Relaxed structures from a DFT study of the reaction La-O + HF → La-F + H-O of one molecule with one La-O bond in amorphous LaAlO3

They can include metastable forms, forms that only their symmetry keeps from distorting, and reference structures, such as a clean host or a free molecule. Many lattices were held, and may come from another functional. Learned potentials proposed many of the starting structures, and made any amorphous part.

A cell of the film after the reaction (21 Al, 1 F, 1 H, 21 La and 63 O atoms), relaxed in r2SCAN+rVV10:
107
Lattice="11.4109 -0.0648 0.4733 -0.0711 11.2932 -0.0575 0.4808 -0.0543 11.5943" pbc="T T T"
La 0.91 8.636 0.41
La 4.713 -0.008 0.934
O 9.365 2.645 0.905
F 7.607 7.177 0.947
O 5.977 9.425 0.867
La 8.223 9.505 0.997
Al 1.242 2.431 1.085
O 4.92 2.623 1.284
La 8.194 4.645 1.281
Al 0.488 5.58 1.499
Al 9.814 1.078 1.555
O 2.414 1.242 1.735
O 1.237 4.034 1.857
O 1.554 6.897 2.039
La 3.585 4.724 2.184
O 0.579 10.127 2.215
O 11.336 1.495 2.511
O 5.074 6.67 2.5
O 8.839 0.107 2.673
Al 1.234 0.413 2.731
H 7.289 6.873 2.695
Al 5.73 2.5 2.813
O 10.365 5.305 2.841
O 10.118 8.138 2.756
O 7.127 3.498 3.014
O 5.456 0.847 3.416
O 7.812 6.513 3.442
Al 9.579 6.693 3.525
Al 2.136 7.424 3.625
Al 5.031 7.952 3.732
O 3.407 8.633 3.782
O 6.237 9.298 3.793
O 4.643 3.467 3.867
Al 11.053 9.144 3.868
O 2.696 5.894 4.221
Al 9.082 0.068 4.402
O 1.678 0.298 4.408
O 0.795 8.3 4.381
Al 6.003 10.917 4.446
La 10.877 3.395 4.585
O 1.767 3.227 4.899
La 6.281 4.869 4.86
O 9.851 9.895 4.875
O 9.933 1.407 5.088
La 3.62 1.829 5.204
O 7.585 -0.029 5.31
O 9.664 6.779 5.274
O 5.487 7.233 5.277
O 8.633 4.119 5.453
Al 2.279 4.833 5.525
La 7.74 8.458 5.576
O 4.891 10.877 5.848
La 2.601 9.802 5.882
O 0.694 5.329 6.068
Al 8.907 5.568 6.339
O 5.791 3.003 6.495
O 3.616 4.712 6.657
O 7.384 6.267 6.76
O 2.543 0.815 6.95
La 11.603 0.773 6.866
La 11.23 7.569 7.031
O 2.389 7.827 7.003
O 0.398 9.877 6.983
La 8.05 2.091 7.052
O 10.562 2.893 7.155
O 6.641 9.206 7.45
Al 5.5 10.57 7.512
Al 4.776 3.843 7.659
La 4.949 7.107 7.655
Al 11.245 4.372 7.778
O 9.859 5.476 7.787
O 9.178 8.352 8.066
O 4.203 9.681 8.321
O 6.443 0.529 8.382
O 5.566 5.063 8.618
Al 2.022 7.921 8.712
O 9.125 0.726 8.83
O 0.627 4.002 8.765
Al 7.665 8.747 8.844
O 0.515 7.039 8.876
O 3.946 3.018 8.968
O 7.945 3.199 9.136
O 11.723 0.842 9.245
La 2.503 1.22 9.268
La 7.92 5.523 9.301
O 3.353 7.101 9.479
O 6.621 7.546 9.568
La 10.595 10.08 9.595
Al 7.624 0.292 9.703
O 1.85 9.441 9.677
La 2.512 4.856 9.925
Al 3.617 9.711 10.007
O 8.07 9.924 10.065
La 10.335 2.486 10.155
O 4.035 0.068 10.544
La 5.851 3.058 10.63
O 9.778 5.308 10.805
Al 10.95 6.583 10.786
O 1.63 2.639 10.989
O 6.94 0.961 11.157
O 10.592 8.238 11.342
O 6.958 4.915 11.418
O 0.816 6.104 11.452
O 4.096 5.068 11.577
O 3.757 8.941 11.596
La 5.566 7.242 11.715
O 10.412 -0.08 11.783

A cell of the film after the reaction (21 Al, 1 F, 1 H, 21 La and 63 O atoms), relaxed in r2SCAN+rVV10:
107
Lattice="11.3335 0.2882 -0.0086 0.2871 11.6971 -0.0425 -0.0135 -0.0481 11.3917" pbc="T T T"
O 6.225 3.994 0.032
Al 2.527 9.681 0.027
Al 6.564 5.703 0.108
Al 10.69 9.251 0.342
O 3.094 8.054 0.38
Al 2.288 3.737 0.551
La 11.17 1.091 0.652
O 5.312 1.306 0.676
O 8.062 6.296 0.878
O 5.417 6.735 0.928
O 9.447 3.091 0.957
O 1.642 5.303 1.02
La 10.342 5.258 1.122
O 3.233 10.884 1.083
O 1.088 2.676 1.248
Al 5.394 2.97 1.209
O 3.742 3.45 1.461
Al 4.08 7.52 1.753
La 5.754 11.02 2.05
O 9.259 0.487 2.11
O 10.529 9.488 2.124
O 7.709 9.749 2.418
O 4.997 8.792 2.583
O 6.296 3.03 2.715
Al 9.2 10.615 2.697
Al 2.495 10.733 2.681
Al 1.866 5.705 2.771
La 7.215 7.552 2.771
O 0.903 0.185 2.864
O 3.397 6.534 3.014
O 0.441 6.683 2.99
La 2.492 2.037 3.147
La 8.723 2.643 3.11
O 2.005 9.134 3.144
O 9.417 4.988 3.246
Al 0.396 8.396 3.224
O 3.798 11.3 3.711
O 2.116 4.33 3.883
O 6.607 0.492 3.972
Al 6.016 2.128 4.216
O 9.098 10.69 4.511
O 4.369 2.346 4.642
O 5.919 6.969 4.596
O 8.974 7.541 4.71
La 4.452 4.993 4.79
Al 9.647 5.836 4.753
La 4.052 8.89 4.801
O 11.183 9.137 4.814
La 0.281 11.527 5.141
O 9.758 1.951 5.15
O 1.651 1.523 5.307
O 7.151 2.925 5.251
Al 7.409 11.082 5.271
Al 9.443 9.164 5.414
O 11.162 5.724 5.603
O 5.691 10.481 5.69
O 3.122 7.025 6.026
La 1.324 3.676 6.136
O 8.624 5.167 6.053
La 3.666 0.539 6.23
Al 8.373 2.151 6.226
O 7.783 9.442 6.249
O 2.416 10.439 6.407
La 7.269 6.902 6.544
O 7.494 0.601 6.648
O 3.385 4.105 6.649
La 0.825 7.324 6.594
O 5.402 5.626 7.021
F 10.258 9.414 7.017
O 10.907 0.32 7.44
Al 4.206 6.877 7.39
O 5.173 8.37 7.424
Al 6.309 9.77 7.368
O 9.014 2.592 7.827
H 9.659 8.164 7.776
La 10.085 4.851 7.907
O 9.478 7.202 7.887
O 0.891 5.448 8.103
O 5.668 11.307 8.13
Al 6.726 0.779 8.248
O 3.287 1.787 8.343
O 0.426 2.595 8.27
Al 10.448 1.677 8.373
La 4.579 3.996 8.607
La 1.354 10.413 8.581
O 6.197 2.375 8.705
O 1.104 8.19 8.69
O 7.227 9.185 8.934
O 3.715 6.512 9.021
Al 1.839 2.228 9.268
O 7.572 0.299 9.698
O 6.615 6.33 9.873
O 3.363 9.928 9.891
O 10.115 1.447 10.048
O 9.457 4.969 10.1
La 1.574 6.421 10.076
La 8.735 7.348 10.142
La 5.118 8.225 10.079
La 4.168 0.323 10.247
O 1.676 0.757 10.206
O 2.443 3.645 10.193
Al 7.68 10.37 10.239
La 8.177 2.697 10.377
O 9.146 9.664 10.967
O 6.144 10.203 11.15
O 10.824 7.493 11.325
O 0.768 9.863 11.281

A cell of the film with the gas or its products, at a minimum along the reaction's path (21 Al, 1 F, 1 H, 21 La and 63 O atoms), relaxed in r2SCAN+rVV10:
107
Lattice="11.4109 -0.0648 0.4733 -0.0711 11.2932 -0.0575 0.4808 -0.0543 11.5943" pbc="T T T"
La 1.037 8.611 0.429
F 7.57 7.272 0.616
La 4.615 0.142 0.909
O 9.33 2.684 0.952
Al 1.194 2.418 1.099
La 8.444 9.419 1.073
O 6.01 9.51 1.121
O 4.867 2.612 1.304
La 8.154 4.8 1.381
Al 0.483 5.573 1.541
Al 9.754 1.111 1.597
O 2.36 1.19 1.703
O 1.222 4.014 1.88
O 1.556 6.887 2.081
H 5.999 9.397 2.106
La 3.541 4.708 2.24
O 0.535 10.089 2.222
O 4.914 6.688 2.445
O 11.302 1.488 2.542
O 8.837 0.079 2.714
Al 1.188 0.383 2.74
Al 5.725 2.495 2.817
O 10.008 8.13 2.832
O 10.395 5.309 2.909
O 7.154 3.438 2.985
O 5.425 0.841 3.413
O 7.805 6.356 3.473
Al 9.498 6.641 3.594
Al 2.113 7.419 3.673
Al 4.968 7.888 3.74
O 6.139 9.288 3.737
O 3.375 8.635 3.829
O 4.673 3.478 3.881
Al 11.017 9.115 3.901
O 2.705 5.908 4.275
Al 9.067 0.056 4.446
O 1.653 0.301 4.412
O 0.773 8.295 4.415
Al 5.965 10.909 4.442
La 10.877 3.391 4.617
La 6.386 4.9 4.787
O 1.803 3.249 4.908
O 9.86 9.906 4.931
O 9.886 1.413 5.132
O 7.478 11.206 5.245
La 3.645 1.858 5.25
O 9.693 6.798 5.345
O 5.487 7.218 5.273
O 8.665 4.104 5.513
La 7.706 8.394 5.497
Al 2.286 4.845 5.575
O 4.873 10.861 5.85
La 2.584 9.811 5.902
O 0.7 5.328 6.113
Al 8.92 5.571 6.378
O 5.782 2.981 6.522
O 3.601 4.732 6.731
O 7.395 6.28 6.782
La 11.582 0.763 6.877
O 2.523 0.821 6.959
O 2.392 7.832 7.029
O 0.38 9.88 7.033
La 8.042 2.108 7.094
La 11.225 7.567 7.087
O 10.584 2.883 7.172
O 6.695 9.195 7.42
Al 5.535 10.546 7.492
Al 4.792 3.85 7.682
La 4.962 7.083 7.656
Al 11.25 4.359 7.811
O 9.865 5.461 7.831
O 9.216 8.305 8.243
O 4.248 9.652 8.314
O 6.443 0.514 8.38
O 5.597 5.051 8.659
Al 2.045 7.912 8.739
O 0.621 3.988 8.802
O 9.094 0.725 8.898
O 0.551 7.012 8.921
Al 7.651 8.746 8.872
O 3.946 3.03 8.993
O 7.966 3.24 9.169
O 11.688 0.85 9.271
La 2.464 1.251 9.269
La 7.961 5.577 9.349
O 3.371 7.087 9.517
O 6.562 7.552 9.542
La 10.57 10.103 9.619
Al 7.583 0.28 9.738
O 1.889 9.434 9.693
La 2.497 4.851 9.933
Al 3.654 9.726 9.984
O 7.99 9.912 10.132
La 10.296 2.515 10.22
O 4.013 0.094 10.51
La 5.856 3.114 10.63
Al 10.986 6.587 10.832
O 9.797 5.33 10.863
O 1.596 2.643 11.009
O 6.853 0.987 11.151
O 10.692 8.256 11.408
O 6.929 4.948 11.452
O 0.85 6.102 11.493
O 4.097 5.074 11.603
O 3.848 8.977 11.581
La 5.524 7.112 11.668
O 10.355 -0.071 11.831

A cell of the film after the reaction (21 Al, 1 F, 1 H, 21 La and 63 O atoms), relaxed in r2SCAN+rVV10:
107
Lattice="11.4109 -0.0648 0.4733 -0.0711 11.2932 -0.0575 0.4808 -0.0543 11.5943" pbc="T T T"
La 1.03 8.615 0.453
F 7.582 7.241 0.671
O 6.099 9.545 0.683
O 9.322 2.662 0.942
La 4.63 0.129 0.967
Al 1.201 2.419 1.116
O 4.861 2.615 1.314
La 8.454 9.352 1.261
La 8.146 4.801 1.387
Al 9.741 1.096 1.611
Al 0.483 5.569 1.565
O 2.36 1.192 1.741
O 1.227 4.012 1.904
O 1.552 6.887 2.104
O 0.534 10.088 2.25
La 3.535 4.728 2.252
O 4.908 6.721 2.409
O 11.294 1.487 2.547
O 8.819 0.102 2.756
Al 1.174 0.388 2.762
Al 5.71 2.517 2.832
O 10.397 5.289 2.935
O 10.042 8.11 2.878
O 7.137 3.463 2.998
O 5.411 0.866 3.426
O 7.815 6.381 3.482
Al 9.513 6.62 3.629
O 6.199 9.329 3.649
Al 2.141 7.443 3.679
Al 5.01 7.961 3.667
O 3.393 8.674 3.801
O 4.655 3.498 3.893
Al 11.037 9.116 3.943
O 2.722 5.932 4.288
O 1.613 0.318 4.44
Al 5.968 10.908 4.416
Al 9.059 0.065 4.481
O 0.804 8.31 4.451
La 10.888 3.383 4.645
La 6.367 4.932 4.789
O 1.818 3.28 4.933
O 9.859 9.912 4.945
O 9.871 1.419 5.17
O 5.499 7.276 5.222
La 3.627 1.864 5.261
O 7.462 11.216 5.26
O 9.697 6.808 5.372
O 8.66 4.121 5.513
La 7.685 8.401 5.459
Al 2.298 4.878 5.591
O 4.861 10.843 5.825
La 2.575 9.819 5.907
O 0.715 5.358 6.143
Al 8.908 5.582 6.391
O 5.77 3.016 6.518
O 3.618 4.797 6.745
O 7.373 6.285 6.779
La 11.546 0.743 6.93
O 2.507 0.815 6.973
La 8.025 2.138 7.071
La 11.224 7.576 7.121
O 2.409 7.851 7.063
O 0.371 9.876 7.08
O 10.601 2.9 7.168
O 6.678 9.199 7.389
Al 5.528 10.559 7.473
La 4.947 7.099 7.644
Al 4.789 3.877 7.689
Al 11.252 4.375 7.818
O 9.856 5.464 7.842
O 6.43 0.551 8.33
O 9.216 8.299 8.267
O 4.257 9.692 8.351
O 5.584 5.072 8.681
O 0.609 4 8.816
Al 2.053 7.938 8.772
Al 7.636 8.751 8.827
O 9.097 0.75 8.873
O 3.924 3.041 8.976
O 0.558 7.035 8.961
O 7.95 3.248 9.164
O 11.674 0.844 9.331
La 2.465 1.244 9.287
La 7.949 5.583 9.361
O 3.384 7.112 9.548
O 6.559 7.57 9.534
Al 7.564 0.339 9.689
O 1.893 9.458 9.727
La 10.536 10.097 9.684
La 2.487 4.861 9.936
Al 3.659 9.751 10.026
O 7.927 9.956 10.056
La 10.279 2.544 10.217
O 4.017 0.118 10.569
La 5.825 3.118 10.643
O 9.794 5.324 10.87
Al 10.978 6.589 10.861
O 1.619 2.652 11.025
O 6.834 1.005 11.122
H 6.886 9.67 11.347
O 6.921 4.948 11.455
O 0.842 6.095 11.518
O 10.665 8.246 11.461
O 4.083 5.06 11.604
La 5.495 7.096 11.638
O 3.827 8.99 11.624
O 10.255 11.142 11.844

A cell of the film after the reaction (21 Al, 1 F, 1 H, 21 La and 63 O atoms), relaxed in r2SCAN+rVV10:
107
Lattice="11.4109 -0.0648 0.4733 -0.0711 11.2932 -0.0575 0.4808 -0.0543 11.5943" pbc="T T T"
La 1.113 8.544 0.477
O 6.035 9.15 0.875
La 4.775 11.205 0.857
Al 1.216 2.422 1.103
O 9.321 2.784 1.099
O 4.924 2.613 1.31
La 8.207 4.84 1.337
La 8.137 8.9 1.454
Al 0.477 5.567 1.584
O 2.406 1.225 1.679
Al 9.757 1.246 1.755
O 1.247 4.015 1.88
O 1.677 6.801 2.079
La 3.571 4.677 2.236
O 0.673 10.113 2.232
O 4.96 6.634 2.442
O 11.352 1.525 2.631
O 8.868 0.059 2.683
O 10.431 7.966 2.735
Al 1.295 0.409 2.759
Al 5.761 2.508 2.819
O 7.126 3.562 2.988
O 10.41 5.232 2.987
O 7.928 6.764 3.161
O 5.521 0.847 3.411
Al 9.609 6.672 3.564
Al 2.201 7.359 3.689
Al 5.073 7.922 3.66
O 6.253 9.299 3.711
O 3.445 8.595 3.832
O 4.674 3.449 3.904
Al 11.161 9.087 3.864
O 2.718 5.827 4.311
Al 9.112 -0.004 4.423
O 1.778 0.285 4.428
O 0.87 8.271 4.441
Al 6.03 10.892 4.43
La 10.863 3.377 4.614
La 6.335 4.923 4.791
O 9.825 9.755 4.758
O 9.965 1.33 5.12
O 1.778 3.16 5.076
O 5.524 7.219 5.228
La 3.728 1.825 5.29
O 9.65 6.777 5.322
O 7.536 11.191 5.261
O 8.638 4.118 5.454
La 7.728 8.41 5.548
Al 2.26 4.801 5.632
O 4.897 10.851 5.817
La 2.581 9.78 5.921
O 0.659 5.341 6.088
La 0.313 0.966 6.403
Al 8.896 5.553 6.374
O 5.764 3.065 6.519
O 3.574 4.79 6.801
O 7.352 6.215 6.787
O 0.297 9.941 6.937
O 2.631 0.764 7.018
La 8.038 2.119 7.101
La 11.193 7.58 7.07
O 10.496 2.913 7.157
O 2.236 7.833 7.167
O 6.599 9.163 7.41
Al 5.504 10.551 7.484
Al 4.783 3.887 7.724
La 4.886 7.102 7.656
Al 11.215 4.363 7.791
O 9.853 5.498 7.827
O 9.127 8.375 8.041
O 6.456 0.507 8.345
O 4.209 9.66 8.309
O 0.739 3.963 8.679
O 5.492 5.136 8.722
Al 7.604 8.748 8.832
O 9.115 0.815 8.942
Al 1.886 7.98 8.874
O 3.961 3.006 9.013
O 7.77 3.258 9.11
O 11.736 0.82 9.218
La 2.504 1.203 9.329
La 7.926 5.558 9.355
O 6.532 7.556 9.53
La 10.475 10.143 9.467
O 3.209 7.121 9.642
Al 7.59 0.309 9.713
O 11.656 7.291 9.662
O 1.887 9.554 9.74
La 2.494 4.815 9.941
Al 3.657 9.766 9.998
O 8.037 9.948 10.005
La 10.411 2.527 10.307
O 4.147 0.103 10.532
O 9.919 4.842 10.649
La 5.837 3.107 10.689
Al 10.72 6.384 10.92
O 1.529 2.649 11.007
O 6.91 0.971 11.168
O 6.944 5.074 11.472
O 4.081 4.969 11.581
O 0.688 6.113 11.554
La 5.399 7.117 11.604
O 3.839 9.024 11.605
O 9.299 7.133 11.667
O 10.63 0.389 11.813
F 10.899 9.237 11.782
H 10.951 10.815 11.962

A cell of the film after the reaction (21 Al, 1 F, 1 H, 21 La and 63 O atoms), relaxed in r2SCAN+rVV10:
107
Lattice="11.4109 -0.0648 0.4733 -0.0711 11.2932 -0.0575 0.4808 -0.0543 11.5943" pbc="T T T"
La 0.934 8.666 0.39
La 4.734 0.025 0.796
O 6.052 9.341 0.792
O 9.374 2.658 0.857
Al 1.26 2.432 1
La 8.224 9.521 1.075
O 4.938 2.677 1.324
La 8.293 4.695 1.327
Al 9.799 1.103 1.523
Al 0.569 5.63 1.538
O 2.428 1.262 1.709
O 1.313 4.053 1.738
O 1.671 6.938 2.014
O 0.588 10.124 2.154
La 3.616 4.707 2.287
O 11.338 1.514 2.438
O 5.007 6.686 2.423
O 8.823 0.138 2.645
Al 1.198 0.424 2.636
Al 5.796 2.489 2.829
O 10.187 8.142 2.765
O 7.24 3.426 2.93
O 10.514 5.309 2.93
O 7.932 6.414 3.175
O 5.466 0.814 3.332
Al 9.601 6.683 3.511
Al 2.245 7.504 3.586
Al 5.119 8.012 3.597
O 6.359 9.333 3.647
O 3.5 8.733 3.709
Al 11.109 9.158 3.871
O 4.811 3.454 3.972
O 1.521 0.341 4.327
O 2.811 6.012 4.256
Al 9.082 0.11 4.368
O 0.889 8.347 4.375
Al 6.03 10.905 4.371
La 11.002 3.393 4.553
La 6.478 5.093 4.58
O 1.949 3.379 4.735
O 9.925 9.982 4.857
La 3.479 1.703 4.99
O 9.892 1.465 5.053
O 5.586 7.328 5.171
O 7.589 -0.013 5.27
O 9.716 6.88 5.268
O 8.82 4.18 5.356
Al 2.421 4.914 5.535
La 7.775 8.486 5.495
O 4.918 10.772 5.762
La 2.633 9.745 5.891
O 0.803 5.319 6.066
Al 8.984 5.611 6.287
F 6.34 3.684 6.594
O 3.73 4.828 6.706
O 7.453 6.315 6.679
O 2.345 0.634 6.771
La 11.465 0.569 6.82
La 8.269 2.21 7.004
O 2.469 7.778 7.044
O 0.386 9.76 7.015
O 4.563 2.123 7.13
O 10.688 2.85 7.084
La 11.293 7.515 7.055
O 6.714 9.193 7.416
Al 5.553 10.521 7.42
H 5.268 1.57 7.553
La 5.014 7.035 7.608
Al 4.781 3.837 7.715
Al 11.338 4.332 7.73
O 9.929 5.418 7.737
O 6.459 0.573 8.215
O 9.241 8.265 8.195
O 4.229 9.732 8.287
O 9.156 0.751 8.725
O 0.741 3.939 8.696
O 5.676 5.063 8.654
Al 2.101 7.881 8.746
Al 7.694 8.756 8.847
O 0.591 7 8.936
La 2.571 1.431 8.99
O 8.057 3.232 9.136
O 11.762 0.798 9.236
O 3.954 3.314 9.265
La 7.997 5.572 9.262
O 6.633 7.558 9.545
Al 7.619 0.373 9.593
O 3.436 7.088 9.552
La 10.599 10.066 9.622
O 1.845 9.41 9.654
Al 3.565 9.869 9.938
O 8.049 10.011 9.997
La 2.447 4.892 10.054
La 10.433 2.479 10.15
O 3.936 0.236 10.435
La 5.875 3.285 10.73
O 9.826 5.321 10.804
Al 10.959 6.614 10.804
O 1.539 2.599 10.915
O 6.854 1.024 11.025
O 10.491 8.226 11.372
O 7.05 5.198 11.481
O 0.793 6.183 11.521
O 3.771 9.129 11.543
La 5.383 7.218 11.585
O 4.155 5.085 11.655
O 10.348 -0.102 11.789

A cell of the film after the reaction (21 Al, 1 F, 1 H, 21 La and 63 O atoms), relaxed in r2SCAN+rVV10:
107
Lattice="11.3335 0.2882 -0.0086 0.2871 11.6971 -0.0425 -0.0135 -0.0481 11.3917" pbc="T T T"
Al 6.667 5.75 0.012
O 10.838 7.54 0.003
Al 2.541 9.616 0.112
O 0.809 9.852 0.079
Al 2.315 3.757 0.509
O 3.088 8.001 0.527
Al 10.7 9.222 0.49
La 11.207 0.989 0.598
O 5.134 1.363 0.766
O 8.127 6.347 0.809
O 1.562 5.302 0.935
O 5.507 6.768 0.896
O 9.52 3.088 0.957
O 1.217 2.543 1.088
La 10.277 5.303 1.067
Al 5.371 3.053 1.188
O 3.237 10.821 1.166
O 3.745 3.63 1.511
Al 4.152 7.446 1.828
O 9.234 0.469 2.072
La 5.71 10.976 2.117
O 10.507 9.483 2.286
O 7.677 9.71 2.428
O 6.444 3.055 2.589
Al 1.817 5.786 2.646
O 4.975 8.726 2.721
Al 9.14 10.623 2.688
La 7.259 7.478 2.752
Al 2.476 10.743 2.751
O 0.895 0.214 2.884
O 3.434 6.34 2.972
La 2.457 2.037 3.064
La 8.81 2.622 3.075
O 0.487 6.806 3.067
O 9.329 5 3.211
Al 0.343 8.47 3.454
O 1.91 9.266 3.475
O 1.465 4.279 3.596
O 3.805 11.337 3.739
O 6.625 0.488 3.955
Al 6.073 2.141 4.054
H 0.706 4.61 4.165
O 4.404 2.399 4.319
O 9.041 10.652 4.495
O 6.089 6.723 4.596
O 8.951 7.445 4.71
La 4.64 4.925 4.802
Al 9.54 5.698 4.788
La 3.967 9.158 5.019
O 11.07 9.14 5.118
O 9.745 1.917 5.168
O 7.094 2.901 5.224
La 0.378 11.638 5.192
O 1.7 1.657 5.284
Al 9.297 9.079 5.322
Al 7.443 11.142 5.297
O 11.118 5.419 5.51
F 2.525 5.744 5.568
O 5.809 10.499 5.766
O 8.524 5.027 6.079
Al 8.351 2.189 6.221
La 3.849 0.871 6.255
La 1.546 3.673 6.369
O 7.933 9.446 6.398
O 2.595 10.807 6.36
O 3.769 3.514 6.606
O 7.507 0.628 6.678
La 7.26 6.844 6.655
La 0.663 7.137 6.676
O 2.86 7.988 6.724
O 5.098 5.779 6.992
Al 6.441 9.823 7.479
O 11.204 11.806 7.465
Al 4.118 7.133 7.56
O 5.364 8.408 7.575
O 9.534 7.054 7.728
O 9.061 2.502 7.829
La 10.07 4.755 7.892
O 0.978 5.34 8.152
O 5.741 11.351 8.197
Al 6.783 0.831 8.307
O 0.492 2.44 8.253
Al 10.483 1.537 8.378
La 1.639 10.253 8.417
O 3.349 1.691 8.477
O 6.277 2.457 8.676
La 4.633 4.027 8.664
O 0.759 8.185 8.772
O 7.348 9.287 9.051
O 3.742 6.616 9.188
Al 1.861 2.111 9.335
O 7.587 0.375 9.794
O 6.736 6.381 9.771
La 8.954 7.482 9.873
O 3.399 9.805 9.978
O 10.135 1.452 10.061
O 9.484 4.94 10.087
La 1.577 6.503 10.123
O 1.667 0.59 10.182
O 2.501 3.584 10.166
La 5.259 8.246 10.205
La 4.183 0.277 10.309
La 8.242 2.733 10.401
Al 7.751 10.447 10.372
O 9.198 9.724 11.1
O 6.178 10.28 11.228
O 6.188 4.004 11.352

A cell of the film with the gas or its products, at a minimum along the reaction's path (21 Al, 1 F, 1 H, 21 La and 63 O atoms), relaxed in r2SCAN+rVV10:
107
Lattice="11.3085 -0.0974 0.2055 -0.0969 11.4172 0.0077 0.2044 0.0072 11.6078" pbc="T T T"
O 10.982 3.253 0.416
Al 9.396 4.252 0.499
O 0.971 5.943 0.529
La 3.523 5.981 0.577
O 8.287 5.827 0.694
Al 1.218 10.435 0.688
O 2.396 3.764 0.82
O 5.233 3.955 0.898
O 6.363 9.988 0.935
O 0.782 0.7 0.991
O 3.557 1.308 1.09
O 8.176 3.102 1.167
Al 3.897 2.983 1.38
Al 0.624 4.394 1.361
O 0.125 9.27 1.607
O 5.33 7.033 1.784
La 10.149 7.184 1.801
O 8.824 -0.028 1.983
O 10.245 4.842 2.119
Al 7.658 10.022 2.176
La 6.89 5.041 2.33
O 8.176 8.337 2.303
La 4.575 10.555 2.331
O 2.153 10.445 2.439
O 5.782 1.369 2.491
La 1.617 1.432 2.857
O 1.087 4.028 3.054
La 7.954 1.713 3.171
O 3.765 3.163 3.197
O 3.294 5.923 3.183
Al 0.678 9.802 3.173
Al 4.664 7.004 3.433
Al 2.638 4.453 3.784
O 6.853 10.29 3.79
Al 4.894 1.949 3.868
O 4.006 8.586 3.854
O -0.007 11.218 3.891
O 8.196 4.057 4.106
O 3.737 0.676 4.21
O 9.859 6.849 4.218
O 6.05 6.292 4.284
O 0.904 8.44 4.301
La 10.394 4.52 4.78
La 7.719 7.974 4.752
Al 2.58 8.546 4.909
O 6.126 2.205 5.026
O 0.3 2.225 5.059
O 9.005 1.072 5.264
Al 10.68 0.62 5.366
O 2.292 4.116 5.444
Al 10.84 7.63 5.469
Al 3.383 0.137 5.82
O 2.538 10.024 5.845
O 9.743 8.896 6.026
La 7.057 -0.018 6.1
La 7.063 4.192 6.127
O 2.982 7.383 6.121
Al 1.504 2.745 6.234
O 11.275 6.275 6.492
O 2.547 1.403 6.695
O 7.923 6.39 6.686
O 6.676 8.883 6.796
F 4.645 3.971 6.855
O 4.702 11.344 6.87
O 10.908 -0.012 6.979
O 9.248 3.955 6.973
La 2.167 5.65 7.335
La 4.343 8.893 7.362
Al 9.808 9.968 7.413
O 6.925 1.852 7.732
O 0.924 3.515 7.663
Al 7.017 7.414 7.785
O 8.384 10.859 7.924
H 5.586 4.157 8.04
O 5.35 6.783 7.998
La 4.661 1.924 8.168
La 9.412 1.908 8.18
La 1.185 11.231 8.548
La 9.727 5.818 8.562
O 10.741 9.262 8.682
O 2.784 9.621 8.826
O 6.124 4.292 8.858
O 7.985 7.439 9.236
Al 5.017 5.655 9.284
O 0.745 5.832 9.257
O 3.442 4.888 9.37
O 11.197 1.405 9.634
O 2.824 1.412 9.767
O 5.22 9.121 9.947
La 1.358 3.372 9.974
La 7.054 10.753 9.985
O 8.35 1.285 10.301
O 9.241 4.158 10.266
Al 3.507 9.147 10.331
O 5.395 1.061 10.367
Al 10.469 9.164 10.404
Al 1.048 6.871 10.632
La 7.04 3.059 10.806
O 5.551 6.211 10.808
O 2.616 7.71 10.813
O 0.46 10.345 10.752
O 10.796 7.562 10.99
O 8.965 9.826 10.986
Al 3.793 0.718 11.057
La 7.125 7.734 11.496
O 3.15 10.455 11.498
La 10.221 0.731 11.7

A cell of the film after the reaction (21 Al, 1 F, 1 H, 21 La and 63 O atoms), relaxed in r2SCAN+rVV10:
107
Lattice="11.3085 -0.0974 0.2055 -0.0969 11.4172 0.0077 0.2044 0.0072 11.6078" pbc="T T T"
O 10.985 3.201 0.447
Al 9.393 4.23 0.484
O 0.957 5.922 0.53
La 3.512 5.953 0.599
O 8.219 5.791 0.668
Al 1.198 10.414 0.676
O 2.392 3.738 0.834
O 5.224 3.963 0.905
O 6.309 9.99 0.925
O 0.773 0.679 0.981
O 3.536 1.29 1.09
O 8.183 3.064 1.153
Al 3.907 2.96 1.397
Al 0.606 4.382 1.362
O 0.11 9.247 1.604
O 5.304 7.022 1.758
La 10.099 7.182 1.765
O 8.786 -0.042 1.947
O 10.21 4.849 2.084
Al 7.613 10.016 2.159
O 8.131 8.333 2.3
La 4.545 10.579 2.344
La 6.892 5.02 2.372
O 2.131 10.445 2.436
O 5.747 1.452 2.484
La 1.594 1.434 2.849
O 1.053 4.034 3.056
La 7.931 1.688 3.189
O 3.736 3.169 3.21
O 3.282 5.927 3.199
Al 0.655 9.801 3.166
Al 4.65 7.02 3.418
Al 2.607 4.457 3.779
O 3.989 8.601 3.84
O 6.815 10.336 3.774
Al 4.872 1.97 3.895
O 8.166 4.028 4.132
O 11.269 11.123 4.082
O 3.726 0.686 4.234
O 9.866 6.867 4.195
O 6.045 6.335 4.258
O 0.902 8.467 4.316
La 10.345 4.53 4.788
La 7.715 7.99 4.753
Al 2.576 8.575 4.917
O 0.256 2.223 5.052
O 6.107 2.177 5.06
O 8.97 1.044 5.278
Al 10.652 0.61 5.365
O 2.248 4.105 5.435
Al 10.84 7.637 5.463
Al 3.381 0.173 5.862
O 2.551 10.047 5.867
O 9.736 8.904 6.019
La 7.001 0.027 6.142
O 2.974 7.401 6.119
Al 1.442 2.75 6.236
La 7.012 4.172 6.242
O 11.293 6.281 6.482
O 7.933 6.387 6.611
O 2.513 1.436 6.71
F 4.649 4.056 6.77
O 6.682 8.866 6.841
O 4.769 -0.022 6.938
O 10.897 -0.013 6.981
O 9.282 3.961 6.99
La 2.284 5.608 7.293
La 4.341 8.908 7.378
Al 9.774 9.983 7.403
O 0.875 3.543 7.661
Al 6.989 7.338 7.743
O 6.89 1.974 7.776
O 5.293 6.724 7.92
O 8.356 10.887 7.93
La 9.41 1.928 8.203
La 4.6 2.125 8.18
La 9.854 5.78 8.52
La 1.181 11.192 8.545
O 10.685 9.245 8.669
O 2.724 9.525 8.833
O 6.627 4.579 8.949
O 3.684 4.46 9.223
H 7.235 5.31 9.237
Al 5.084 5.521 9.177
O 7.897 7.133 9.232
O 0.934 5.811 9.256
O 11.199 1.385 9.632
O 2.8 1.377 9.749
O 5.203 9.133 9.915
La 1.345 3.329 9.969
La 7.009 10.765 10
O 8.35 1.264 10.313
O 9.345 4.145 10.255
Al 3.495 9.121 10.335
O 5.381 1.104 10.388
Al 10.429 9.125 10.39
Al 1.073 6.863 10.642
O 5.387 6.255 10.709
O 0.403 10.32 10.754
La 7.014 3.001 10.854
O 10.799 7.51 10.931
O 2.621 7.702 10.875
O 8.876 9.688 10.95
Al 3.775 0.714 11.047
La 7.045 7.693 11.482
O 3.125 10.448 11.477
La 10.22 0.744 11.712
